Relaxed structures: R-3c LaAlO3(0001) on P63mc BeO(0001)A

2 cells of LaAlO3(0001) on 8 of BeO(0001)A, with [2-1-10] along [11-20]; the film is strained by +0.5% and +0.5% in the plane and −0.1% along its normal. The learned potential PET-MAD placed the film on the substrate, for up to three pairs of terminations. DFT then relaxed up to 6 Å on each side of the interface, with the rest of the substrate held and the rest of the film rigid, and the same atoms of each slab alone.

The interface (18 Al, 72 Be, 18 La and 126 O atoms), relaxed in r2SCAN+rVV10:
234
Lattice="5.3774 0 0 0 9.3139 0 0 0 53.76" pbc="T T F"
Be 4.034 2.332 6.933
Be 1.345 6.989 6.933
O 4.033 0.873 7.498
O 2.77 3.061 7.498
O 5.297 3.062 7.499
O 1.344 5.53 7.498
O 0.081 7.718 7.498
O 2.608 7.719 7.499
O 1.344 0.78 7.655
O 4.033 5.437 7.655
Be 1.344 3.884 7.889
Be 4.033 8.541 7.889
Be 2.596 1.503 8.149
Be 4.033 3.991 8.149
Be 5.285 6.16 8.149
Be 1.344 8.648 8.149
Be 0.093 1.503 8.152
Be 2.781 6.16 8.152
O 1.343 3.883 9.638
O 4.032 8.54 9.638
O 2.688 1.554 9.762
O 5.376 1.554 9.764
O 4.032 3.882 9.762
O 2.687 6.211 9.764
O 5.376 6.211 9.762
O 1.343 8.539 9.762
Be 1.344 0.777 10.296
Be 4.032 0.769 10.261
Be 0.006 3.111 10.261
Be 2.68 3.111 10.261
Be 1.343 5.426 10.261
Be 4.032 5.434 10.296
Be 2.695 7.768 10.261
Be 5.369 7.768 10.261
O 1.344 0.776 11.912
O 4.033 0.776 11.912
O 0 3.105 11.912
O 2.689 3.105 11.912
O 1.344 5.433 11.912
O 4.033 5.433 11.912
O 0 7.762 11.912
O 2.689 7.762 11.912
Be 0 1.552 12.445
Be 2.689 1.552 12.445
Be 1.344 3.881 12.445
Be 4.033 3.881 12.445
Be 0 6.209 12.445
Be 2.689 6.209 12.445
Be 1.344 8.538 12.445
Be 4.033 8.538 12.445
O 0 1.552 14.095
O 2.689 1.552 14.095
O 1.344 3.881 14.095
O 4.033 3.881 14.095
O 0 6.209 14.095
O 2.689 6.209 14.095
O 1.344 8.538 14.095
O 4.033 8.538 14.095
Be 1.344 0.776 14.628
Be 4.033 0.776 14.628
Be 0 3.105 14.628
Be 2.689 3.105 14.628
Be 1.344 5.433 14.628
Be 4.033 5.433 14.628
Be 0 7.762 14.628
Be 2.689 7.762 14.628
O 1.344 0.776 16.278
O 4.033 0.776 16.278
O 0 3.105 16.278
O 2.689 3.105 16.278
O 1.344 5.433 16.278
O 4.033 5.433 16.278
O 0 7.762 16.278
O 2.689 7.762 16.278
Be 0 1.552 16.811
Be 2.689 1.552 16.811
Be 1.344 3.881 16.811
Be 4.033 3.881 16.811
Be 0 6.209 16.811
Be 2.689 6.209 16.811
Be 1.344 8.538 16.811
Be 4.033 8.538 16.811
O 0 1.552 18.461
O 2.689 1.552 18.461
O 1.344 3.881 18.461
O 4.033 3.881 18.461
O 0 6.209 18.461
O 2.689 6.209 18.461
O 1.344 8.538 18.461
O 4.033 8.538 18.461
Be 1.344 0.776 18.994
Be 4.033 0.776 18.994
Be 0 3.105 18.994
Be 2.689 3.105 18.994
Be 1.344 5.433 18.994
Be 4.033 5.433 18.994
Be 0 7.762 18.994
Be 2.689 7.762 18.994
O 1.344 0.776 20.644
O 4.033 0.776 20.644
O 0 3.105 20.644
O 2.689 3.105 20.644
O 1.344 5.433 20.644
O 4.033 5.433 20.644
O 0 7.762 20.644
O 2.689 7.762 20.644
Be 0 1.552 21.177
Be 2.689 1.552 21.177
Be 1.344 3.881 21.177
Be 4.033 3.881 21.177
Be 0 6.209 21.177
Be 2.689 6.209 21.177
Be 1.344 8.538 21.177
Be 4.033 8.538 21.177
O 0.001 1.557 22.828
O 2.684 1.56 22.8
O 1.36 3.882 22.825
O 4.04 3.878 22.821
O 2.69 6.197 22.81
O 5.372 6.201 22.848
O 1.343 8.54 22.81
O 4.021 8.537 22.8
Be 1.367 0.781 23.279
Be 4.001 5.414 23.338
Be 3.983 0.741 23.395
Be 0.025 3.138 23.363
Be 2.694 3.102 23.415
Be 1.379 5.409 23.386
Be 2.723 7.744 23.412
Be 5.338 7.801 23.366
O 1.332 0.758 24.943
O 4.014 0.838 24.977
Be 5.336 1.508 25.049
O 0.007 3.058 25.003
O 2.771 3.078 25.028
O 4.031 5.437 25.006
O 1.333 5.488 25.03
O 2.625 7.734 24.993
O 0.038 7.751 24.98
Be 5.368 6.26 25.058
Be 1.343 8.502 25.117
Be 2.723 1.492 25.525
Be 4.091 3.846 25.512
Be 2.682 6.311 25.583
La 1.426 3.886 26.796
O 2.381 1.59 27.117
O 4.263 3.937 27.161
O 2.586 6.073 27.235
Al 3.95 5.38 28.248
Al 1.526 0.849 28.402
O 0.185 9.187 28.99
O 0.213 4.924 29.135
La 4.06 2.353 29.176
La 1.485 6.998 29.217
O 2.805 0.134 29.35
O 1.122 2.36 29.251
O 4.013 6.926 29.28
O 2.876 4.464 29.368
Al 4.166 8.539 30.209
Al 1.381 3.916 30.305
O 4.336 0.809 31.344
O 2.626 2.934 31.417
O 5.321 3.325 31.37
O 1.565 5.463 31.399
La 4.131 5.5 31.409
O 0.086 7.719 31.354
O 2.77 7.886 31.426
La 1.436 0.761 31.477
Al 4.114 2.361 32.455
Al 1.452 7.004 32.474
O 2.85 1.449 33.569
O 0.166 1.697 33.568
La 1.436 3.9 33.569
O 3.986 3.899 33.571
O 0.162 6.106 33.569
O 2.855 6.354 33.568
O 1.297 8.555 33.571
La 4.124 8.557 33.569
Al 1.438 0.796 34.658
Al 4.127 5.453 34.658
O 0.023 0.144 35.746
La 4.126 2.35 35.745
O 1.58 2.35 35.745
O 0.022 4.551 35.743
O 2.712 4.802 35.746
La 1.437 7.007 35.745
O 4.269 7.007 35.745
O 2.71 9.208 35.743
Al 1.438 3.901 36.833
Al 4.126 8.558 36.833
La 1.436 0.796 37.92
O 3.986 0.794 37.922
O 0.162 3.002 37.92
O 2.855 3.249 37.919
O 1.297 5.451 37.922
La 4.124 5.453 37.92
O 2.85 7.659 37.92
O 0.166 7.906 37.919
Al 4.127 2.349 39.009
Al 1.438 7.006 39.009
O 0.022 1.446 40.094
O 2.712 1.697 40.096
La 1.437 3.902 40.096
O 4.269 3.903 40.096
O 2.71 6.103 40.094
O 0.023 6.354 40.096
O 1.58 8.56 40.096
La 4.126 8.559 40.096
Al 1.46 0.793 41.182
Al 4.128 5.455 41.193
O 2.949 0.213 42.196
La 4.131 2.401 42.207
O 4.011 7.008 42.224
O 1.283 2.342 42.314
O 2.844 4.565 42.312
O 0.159 4.756 42.272
La 1.424 6.945 42.253
O 0.25 9.179 42.297
Al 4.157 8.542 43.297
Al 1.416 3.915 43.5
O 2.646 8.006 44.212
O 4.323 0.748 44.414
La 1.451 0.759 44.372
O 2.704 2.952 44.489
O 1.519 5.535 44.458
La 4.104 5.489 44.469
O 5.328 7.583 44.47
O 5.357 3.249 44.552
Al 4.102 2.292 45.338
Al 1.68 7.104 45.439
O 3.195 6.541 46.314
O 1.23 8.543 46.452
La 4.263 8.66 46.603
O 4.007 1.573 46.874

The strained slab of R-3c LaAlO3(0001) alone (18 Al, 18 La and 54 O atoms), relaxed in r2SCAN+rVV10:
90
Lattice="5.3774 0 0 0 9.3139 0 0 0 33.6" pbc="T T F"
O 1.651 1.587 6.767
La 1.312 3.798 6.96
O 4.322 3.868 7.184
O 2.388 5.874 7.308
Al 3.895 5.322 8.194
Al 1.469 0.847 8.284
O 2.852 0.17 9.145
O 0.24 4.867 9.139
La 1.457 6.958 9.146
O 0.203 9.198 9.054
O 1.227 2.372 9.219
La 4.112 2.361 9.228
O 4.044 6.906 9.164
O 2.928 4.429 9.422
Al 4.147 8.525 10.127
Al 1.405 3.897 10.319
O 4.285 0.781 11.31
O 5.306 3.27 11.322
O 0.029 7.683 11.345
O 2.72 7.873 11.31
La 1.431 0.733 11.409
O 2.605 2.909 11.432
O 1.552 5.431 11.397
La 4.137 5.493 11.375
Al 4.103 2.333 12.442
Al 1.437 6.986 12.433
O 2.853 1.431 13.535
O 0.168 1.679 13.534
La 1.438 3.882 13.535
O 3.988 3.88 13.536
O 0.164 6.088 13.535
O 2.857 6.336 13.534
O 1.299 8.537 13.536
La 4.126 8.539 13.535
Al 1.44 0.778 14.623
Al 4.129 5.435 14.623
O 0.025 0.126 15.711
O 1.582 2.332 15.711
La 4.128 2.331 15.71
O 0.024 4.533 15.709
O 2.714 4.783 15.711
La 1.439 6.988 15.71
O 4.271 6.989 15.711
O 2.713 9.19 15.709
Al 1.44 3.883 16.799
Al 4.128 8.54 16.799
La 1.438 0.777 17.886
O 3.988 0.776 17.887
O 0.164 2.983 17.886
O 2.857 3.231 17.885
O 1.299 5.433 17.887
La 4.126 5.434 17.886
O 2.853 7.64 17.886
O 0.168 7.888 17.885
Al 4.129 2.33 18.974
Al 1.44 6.987 18.974
O 0.024 1.428 20.06
O 2.714 1.679 20.062
La 1.439 3.884 20.061
O 4.271 3.884 20.061
O 2.713 6.085 20.06
O 0.025 6.336 20.062
O 1.582 8.541 20.061
La 4.128 8.541 20.061
Al 1.462 0.775 21.147
Al 4.13 5.437 21.158
O 2.951 0.195 22.161
La 4.134 2.383 22.173
O 0.162 4.737 22.237
La 1.426 6.926 22.218
O 4.013 6.99 22.19
O 1.285 2.324 22.279
O 2.846 4.547 22.278
O 0.252 9.161 22.263
Al 4.159 8.524 23.263
Al 1.418 3.896 23.466
O 2.648 7.988 24.178
La 1.453 0.741 24.337
O 4.325 0.73 24.38
O 1.521 5.516 24.424
La 4.106 5.47 24.435
O 5.33 7.565 24.436
O 2.706 2.934 24.455
O 5.359 3.231 24.517
Al 4.104 2.274 25.304
Al 1.682 7.086 25.405
O 3.197 6.523 26.28
O 1.232 8.524 26.417
La 4.265 8.642 26.569
O 4.009 1.554 26.839
